Relaxed structures: Cu5Ge

In Cu5Ge, every Ge atom was replaced by Mg, Si or Sn. Each began in the structure of Cu5Ge, and the atoms and the lattice relaxed within its symmetry.

Cu5Ge (R32), relaxed in SOGGA (VASP):
{"group": "R32", "cell": {"a": 4.425, "c": 12.483}, "sites": [["Cu", "6c", 0, 0, 0.1671], ["Cu", "9d", 0, 0.3318, 0], ["Ge", "3b", 0, 0, 0.5]]}

Cu5Ge (R32), relaxed in r2SCAN+SOC (our DFT code):
{"group": "R32", "cell": {"a": 4.456, "c": 12.569}, "sites": [["Cu", "6c", 0, 0, "1/6"], ["Cu", "9d", 0, 0.3322, 0], ["Ge", "3b", 0, 0, 0.5]]}

Cu5Mg (R32), relaxed in SOGGA (VASP):
{"group": "R32", "cell": {"a": 4.479, "c": 12.618}, "sites": [["Cu", "6c", 0, 0, 0.1696], ["Cu", "9d", 0, 0.3232, 0], ["Mg", "3b", 0, 0, 0.5]]}

Cu5Mg (R32), relaxed in r2SCAN+SOC (our DFT code):
{"group": "R32", "cell": {"a": 4.505, "c": 12.685}, "sites": [["Cu", "6c", 0, 0, 0.1699], ["Cu", "9d", 0, 0.3228, 0], ["Mg", "3b", 0, 0, 0.5]]}

Cu5Mg (R32), relaxed in HSE06 (our DFT code):
{"group": "R32", "cell": {"a": 4.574, "c": 12.896}, "sites": [["Cu", "6c", 0, 0, 0.1698], ["Cu", "9d", 0, 0.3229, 0], ["Mg", "3b", 0, 0, 0.5]]}

Cu5Si (R32), relaxed in r2SCAN (our DFT code):
{"group": "R32", "cell": {"a": 4.394, "c": 12.395}, "sites": [["Cu", "6c", 0, 0, 0.1656], ["Cu", "9d", 0, 0.3373, 0], ["Si", "3b", 0, 0, 0.5]]}

Cu5Si (R32), relaxed in PBEsol (our DFT code):
{"group": "R32", "cell": {"a": 4.381, "c": 12.357}, "sites": [["Cu", "6c", 0, 0, 0.1661], ["Cu", "9d", 0, 0.3363, 0], ["Si", "3b", 0, 0, 0.5]]}

Cu5Si (R32), relaxed in SOGGA (VASP):
{"group": "R32", "cell": {"a": 4.369, "c": 12.325}, "sites": [["Cu", "6c", 0, 0, 0.1661], ["Cu", "9d", 0, 0.3362, 0], ["Si", "3b", 0, 0, 0.5]]}

Cu5Si (R32), relaxed in r2SCAN+SOC (our DFT code):
{"group": "R32", "cell": {"a": 4.394, "c": 12.391}, "sites": [["Cu", "6c", 0, 0, 0.1655], ["Cu", "9d", 0, 0.3373, 0], ["Si", "3b", 0, 0, 0.5]]}

Cu5Si (R32), relaxed in HSE06 (our DFT code):
{"group": "R32", "cell": {"a": 4.437, "c": 12.585}, "sites": [["Cu", "6c", 0, 0, 0.1644], ["Cu", "9d", 0, 0.3391, 0], ["Si", "3b", 0, 0, 0.5]]}

Cu5Sn (R32), relaxed in SOGGA (VASP):
{"group": "R32", "cell": {"a": 4.564, "c": 12.806}, "sites": [["Cu", "6c", 0, 0, 0.1684], ["Cu", "9d", 0, 0.3227, 0], ["Sn", "3b", 0, 0, 0.5]]}

Cu5Sn (R32), held on the lattice of Cu5Ge, relaxed in r2SCAN (our DFT code):
{"group": "R32", "cell": {"a": 4.455, "c": 12.572}, "sites": [["Cu", "6c", 0, 0, 0.1686], ["Cu", "9d", 0, 0.3233, 0], ["Sn", "3b", 0, 0, 0.5]]}

Cu5Sn (R32), held on the lattice of Cu5Ge, relaxed in PBEsol (our DFT code):
{"group": "R32", "cell": {"a": 4.44, "c": 12.519}, "sites": [["Cu", "6c", 0, 0, 0.1688], ["Cu", "9d", 0, 0.3232, 0], ["Sn", "3b", 0, 0, 0.5]]}

Cu5Sn (R32), held on the lattice of Cu5Ge, relaxed in SOGGA (VASP):
{"group": "R32", "cell": {"a": 4.425, "c": 12.482}, "sites": [["Cu", "6c", 0, 0, 0.1688], ["Cu", "9d", 0, 0.3235, 0], ["Sn", "3b", 0, 0, 0.5]]}

Cu5Sn (R32), held on the lattice of Cu5Ge, relaxed in r2SCAN+SOC (our DFT code):
{"group": "R32", "cell": {"a": 4.456, "c": 12.569}, "sites": [["Cu", "6c", 0, 0, 0.1686], ["Cu", "9d", 0, 0.3233, 0], ["Sn", "3b", 0, 0, 0.5]]}

Cu5Sn (R32), held on the lattice of Cu5Ge, relaxed in HSE06 (our DFT code):
{"group": "R32", "cell": {"a": 4.496, "c": 12.775}, "sites": [["Cu", "6c", 0, 0, 0.1665], ["Cu", "9d", 0, 0.3263, 0], ["Sn", "3b", 0, 0, 0.5]]}
